Relaxed surfaces of Mn3Co4Si (I4/mmm)

Miller indices refer to the conventional cell with roughly a = 4.0 Å, c = 11.4 Å. A slab's termination, or an adsorbate's site, needn't be the most stable one. Unless it was free, the lattice is the bulk crystal's, which may come from another functional.

A (114) slab with F added as an adsorbate (16 Co, 1 F, 12 Mn and 4 Si atoms, net moment 54.7 μB), relaxed in RPBE with the first 16 atoms held:
33
Lattice="5.7125 0 0 2.8562 8.0871 0 0 0 20.3829" pbc="T T F"
Mn 5.712 4.006 5.808
Mn 2.856 4.108 5.823
Mn 2.856 8.079 5.872
Co 1.52 1.95 5.958
Co 4.192 1.95 5.958
Co 4.329 6.108 6.044
Co 7.096 6.108 6.044
Si 5.712 8.04 6.03
Mn 2.856 2.008 7.911
Mn 5.712 2.039 7.866
Co 4.281 4.066 7.915
Co 7.144 4.066 7.915
Si 2.856 6.061 7.962
Mn 5.712 6.061 7.975
Co 4.266 8.066 7.974
Co 7.159 8.066 7.974
Co 1.409 2.064 9.9
Co 4.305 2.058 9.894
Mn 2.855 4.063 9.905
Si 5.719 4.066 9.918
Mn 2.856 0.029 9.967
Co 4.297 6.058 10.005
Co 7.141 6.059 9.98
Mn 2.86 8.079 10.008
Si 2.854 2.082 11.832
Co 1.466 3.983 11.84
Co 4.258 4.015 11.808
Co 1.511 0.082 11.909
Co 4.202 0.136 11.892
Mn 5.712 2.044 11.986
Mn 5.695 6.03 12.106
Mn 2.877 6.125 12.116
F 7.127 5.613 13.495

A (114) slab (16 Co, 12 Mn and 4 Si atoms, net moment 55.3 μB), relaxed in RPBE with the first 16 atoms held:
32
Lattice="5.7125 0 0 2.8562 8.0871 0 0 0 20.3829" pbc="T T F"
Mn 5.712 4.006 5.808
Mn 2.856 4.108 5.823
Mn 2.856 8.079 5.872
Co 1.52 1.95 5.958
Co 4.192 1.95 5.958
Co 4.329 6.108 6.044
Co 7.096 6.108 6.044
Si 5.712 8.04 6.03
Mn 2.856 2.008 7.911
Mn 5.712 2.039 7.866
Co 4.281 4.066 7.915
Co 7.144 4.066 7.915
Si 2.856 6.061 7.962
Mn 5.712 6.061 7.975
Co 4.266 8.066 7.974
Co 7.159 8.066 7.974
Co 1.409 2.058 9.908
Co 4.303 2.058 9.907
Mn 2.856 4.061 9.908
Si 5.712 4.061 9.923
Mn 2.856 0.028 9.974
Co 4.287 6.057 9.969
Co 7.138 6.058 9.97
Mn 2.857 8.085 10.018
Co 1.477 4.017 11.843
Co 4.236 4.018 11.841
Co 1.52 0.088 11.927
Co 4.194 0.09 11.926
Si 2.858 2.081 11.855
Mn 5.712 2.047 12.009
Mn 5.712 6.016 12.061
Mn 2.858 6.115 12.077
